Relaxed surfaces of GeSiTe3 (C2)

Miller indices refer to the conventional cell with roughly a = 7.9 Å, b = 12.1 Å, c = 7.9 Å, beta = 77.0°. A slab's termination, or an adsorbate's site, needn't be the most stable one. Unless it was free, the lattice is the bulk crystal's, which may come from another functional.

A (001) slab (4 Ge, 4 Si and 12 Te atoms), relaxed in r2SCAN:
20
Lattice="7.2122 0 0 -2.9825 6.5666 0 0 0 25.8689" pbc="T T F"
Te 0.306 0.461 7.124
Te 4.016 2.497 7.229
Te 0.836 4.986 7.479
Si 2.633 0.567 8.057
Ge 5.974 1.776 8.782
Ge 0.005 3.715 9.598
Si 2.73 0.711 10.366
Te 5.175 0.598 10.972
Te -1.456 5.207 11.156
Te 1.835 2.876 11.276
Te 3.504 5.468 14.592
Te 3.003 0.933 14.713
Te -0.253 3.368 14.897
Si -1.367 5.548 15.503
Ge 4.966 0.22 16.271
Ge 6.217 2.154 17.087
Si -1.276 5.695 17.812
Te 1.17 5.504 18.389
Te 4.751 3.638 18.64
Te 0.841 1.292 18.745
